Relaxed structures: Pnma Ca2Si(001) on R-3c Al2O3(01-12)

2 cells of Ca2Si(001) on 3 of Al2O3(01-12), with [010] along [2-1-10]; the film is strained by +1.1% and −1.2% in the plane and +0.3% along its normal. The learned potential PET-MAD placed the film on the substrate, for up to three pairs of terminations. DFT then relaxed up to 6 Å on each side of the interface, with the rest of the substrate held and the rest of the film rigid, and the same atoms of each slab alone.

The interface (60 Al, 40 Ca, 90 O and 20 Si atoms), relaxed in r2SCAN+rVV10:
210
Lattice="4.7491 0 0 0 15.3436 0 0 0 51.84" pbc="T T F"
O 3.141 1.017 6.619
O 3.983 3.575 6.621
O 3.141 6.132 6.619
O 3.983 8.689 6.621
O 3.141 11.246 6.619
O 3.983 13.803 6.621
Al 4.614 0.123 7.028
Al 2.51 2.68 7.028
Al 4.614 5.237 7.028
Al 2.51 7.795 7.028
Al 4.614 10.352 7.028
Al 2.51 12.909 7.028
O 0.93 1.597 7.534
O 1.445 4.154 7.534
O 0.93 6.712 7.534
O 1.445 9.268 7.534
O 0.93 11.826 7.534
O 1.445 14.383 7.534
Al 2.357 0.474 8.309
Al 0.019 3.032 8.31
Al 2.357 5.589 8.309
Al 0.019 8.146 8.31
Al 2.357 10.703 8.309
Al 0.019 13.261 8.31
O 3.11 2.291 8.758
O 4.014 4.849 8.759
O 3.11 7.406 8.758
O 4.014 9.964 8.759
O 3.11 12.521 8.758
O 4.014 15.078 8.759
O 1.638 0.562 10.035
O 0.736 3.118 10.036
O 1.638 5.676 10.035
O 0.736 8.232 10.036
O 1.638 10.791 10.035
O 0.736 13.347 10.036
Al 2.376 2.348 10.421
Al 4.748 4.905 10.422
Al 2.376 7.463 10.421
Al 4.748 10.02 10.422
Al 2.376 12.577 10.421
Al 4.748 15.134 10.422
O 3.829 1.233 11.129
O 3.295 3.791 11.129
O 3.829 6.348 11.129
O 3.295 8.905 11.129
O 3.829 11.462 11.129
O 3.295 14.02 11.129
Al 2.375 0.119 11.837
Al 0 2.676 11.837
Al 2.375 5.233 11.837
Al 0 7.79 11.837
Al 2.375 10.348 11.837
Al 0 12.905 11.837
O 1.647 1.909 12.192
O 0.727 4.466 12.192
O 1.647 7.023 12.192
O 0.727 9.58 12.192
O 1.647 12.138 12.192
O 0.727 14.695 12.192
O 3.102 0.206 13.537
O 4.022 2.763 13.537
O 3.102 5.32 13.537
O 4.022 7.878 13.537
O 3.102 10.435 13.537
O 4.022 12.992 13.537
Al 2.375 1.996 13.893
Al 0 4.553 13.893
Al 2.375 7.11 13.893
Al 0 9.668 13.893
Al 2.375 12.225 13.893
Al 0 14.782 13.893
O 0.92 0.881 14.601
O 1.454 3.438 14.601
O 0.92 5.996 14.601
O 1.454 8.553 14.601
O 0.92 11.11 14.601
O 1.454 13.667 14.601
Al 0 2.323 15.309
Al 2.375 4.881 15.309
Al 0 7.438 15.309
Al 2.375 9.995 15.309
Al 0 12.552 15.309
Al 2.375 15.11 15.309
O 3.102 1.556 15.664
O 4.022 4.114 15.664
O 3.102 6.671 15.664
O 4.022 9.228 15.664
O 3.102 11.785 15.664
O 4.022 14.343 15.664
O 0.727 2.411 17.009
O 1.647 4.968 17.009
O 0.727 7.525 17.009
O 1.647 10.082 17.009
O 0.727 12.64 17.009
O 1.647 15.197 17.009
Al 2.375 1.643 17.364
Al 0 4.201 17.364
Al 2.375 6.758 17.364
Al 0 9.315 17.364
Al 2.375 11.873 17.364
Al 0 14.43 17.364
O 3.811 0.531 18.062
O 3.289 3.086 18.058
O 3.841 5.64 18.06
O 3.312 8.202 18.061
O 3.835 10.758 18.058
O 3.283 13.312 18.06
Al 4.719 1.966 18.778
Al 2.367 4.533 18.757
Al 0.021 7.076 18.785
Al 2.404 9.637 18.778
Al 0.008 12.204 18.757
Al 2.353 14.748 18.785
O 1.597 1.199 19.162
O 0.727 3.748 19.162
O 1.676 6.316 19.159
O 0.778 8.87 19.162
O 1.647 11.42 19.163
O 0.698 13.988 19.159
O 3.108 4.57 20.417
O 4.016 12.241 20.417
O 3.932 2.046 20.458
O 4.081 7.175 20.457
O 3.192 9.718 20.458
O 3.043 14.847 20.456
Al 2.268 1.179 20.888
Al 4.737 3.864 20.852
Al 2.476 6.431 20.884
Al 0.106 8.851 20.888
Al 2.387 11.536 20.852
Al 4.647 14.102 20.884
O 0.812 0.176 21.648
O 0.952 5.258 21.597
O 1.563 7.848 21.648
O 1.422 12.93 21.598
O 1.353 2.693 21.684
O 1.021 10.365 21.685
Al 4.508 1.618 22.142
Al 2.395 4.206 22.076
Al 2.616 9.29 22.142
Al 4.729 11.878 22.077
O 3.223 5.81 22.546
O 3.901 13.482 22.547
Al 0.077 6.703 22.579
Al 2.298 14.375 22.579
O 3.013 0.788 22.656
O 3.864 3.3 22.652
O 4.111 8.46 22.656
O 3.259 10.971 22.652
Ca 3.755 4.597 24.587
Ca 3.367 12.269 24.587
Ca 1.864 1.601 24.687
Ca 0.511 9.272 24.689
Si 1.151 6.376 24.954
Si 1.223 14.049 24.954
Ca 3.421 7.259 26.562
Ca 3.702 14.932 26.562
Si 3.753 2.516 26.766
Si 3.366 10.186 26.765
Ca 1.21 4.576 27.39
Ca 1.162 12.249 27.39
Ca 1.233 0.857 28.696
Ca 1.14 8.528 28.697
Si 3.56 6.409 29.355
Si 3.56 14.081 29.355
Ca 3.561 3.339 29.642
Ca 3.561 11.011 29.642
Ca 1.187 5.698 30.981
Ca 1.187 13.37 30.981
Si 1.186 2.625 31.269
Si 1.186 10.296 31.269
Ca 3.562 0.532 31.913
Ca 3.562 8.204 31.913
Ca 3.565 4.371 33.221
Ca 3.565 12.043 33.221
Si 1.189 6.459 33.867
Si 1.189 14.131 33.867
Ca 1.189 1.857 34.154
Ca 1.189 9.529 34.154
Ca 3.562 7.17 35.496
Ca 3.562 14.842 35.496
Si 3.563 2.573 35.782
Si 3.563 10.245 35.782
Ca 1.187 4.664 36.431
Ca 1.187 12.336 36.431
Ca 1.185 0.827 37.733
Ca 1.185 8.499 37.733
Si 3.56 6.409 38.38
Si 3.56 14.081 38.38
Ca 3.561 3.339 38.668
Ca 3.561 11.011 38.668
Ca 1.187 5.698 40.007
Ca 1.187 13.37 40.007
Si 1.186 2.625 40.295
Si 1.186 10.296 40.295
Ca 3.566 0.562 40.943
Ca 3.566 8.234 40.943
Ca 3.564 4.383 42.234
Ca 3.564 12.055 42.234
Si 1.184 6.423 42.963
Si 1.184 14.094 42.963
Ca 1.188 1.745 43.126
Ca 1.188 9.416 43.126
Si 3.559 2.621 44.613
Ca 3.558 7.331 44.614
Si 3.559 10.293 44.613
Ca 3.558 15.002 44.614
Ca 1.186 4.243 45.236
Ca 1.186 11.915 45.236

The strained slab of Pnma Ca2Si(001) alone (40 Ca and 20 Si atoms), relaxed in r2SCAN+rVV10:
60
Lattice="4.7491 0 0 0 15.3436 0 0 0 34.56" pbc="T T F"
Ca 3.553 4.846 6.852
Ca 3.552 12.518 6.853
Ca 1.177 1.762 7.48
Si 1.178 6.449 7.478
Ca 1.177 9.433 7.479
Si 1.178 14.121 7.479
Ca 3.553 7.331 8.977
Ca 3.553 15.003 8.977
Si 3.552 2.666 9.122
Si 3.552 10.337 9.122
Ca 1.179 4.7 9.862
Ca 1.179 12.371 9.862
Ca 1.18 0.848 11.18
Ca 1.18 8.52 11.18
Si 3.553 6.453 11.81
Si 3.553 14.125 11.81
Ca 3.554 3.383 12.098
Ca 3.554 11.055 12.098
Ca 1.18 5.742 13.437
Ca 1.18 13.414 13.437
Si 1.179 2.669 13.725
Si 1.179 10.34 13.725
Ca 3.555 0.576 14.369
Ca 3.555 8.248 14.369
Ca 3.558 4.415 15.676
Ca 3.558 12.086 15.676
Si 1.182 6.503 16.322
Si 1.182 14.175 16.322
Ca 1.182 1.901 16.609
Ca 1.182 9.573 16.609
Ca 3.555 7.214 17.951
Ca 3.555 14.886 17.951
Si 3.556 2.617 18.238
Si 3.556 10.288 18.238
Ca 1.18 4.708 18.886
Ca 1.18 12.38 18.886
Ca 1.177 0.871 20.188
Ca 1.177 8.543 20.188
Si 3.553 6.453 20.836
Si 3.553 14.125 20.836
Ca 3.554 3.383 21.123
Ca 3.554 11.055 21.123
Ca 1.18 5.742 22.462
Ca 1.18 13.414 22.462
Si 1.179 2.669 22.75
Si 1.179 10.34 22.75
Ca 3.559 0.606 23.398
Ca 3.559 8.278 23.398
Ca 3.557 4.427 24.689
Ca 3.557 12.099 24.689
Si 1.177 6.467 25.418
Si 1.177 14.138 25.418
Ca 1.181 1.789 25.581
Ca 1.181 9.46 25.581
Si 3.552 2.665 27.068
Ca 3.551 7.375 27.069
Si 3.552 10.337 27.068
Ca 3.551 15.046 27.069
Ca 1.179 4.287 27.692
Ca 1.179 11.959 27.692
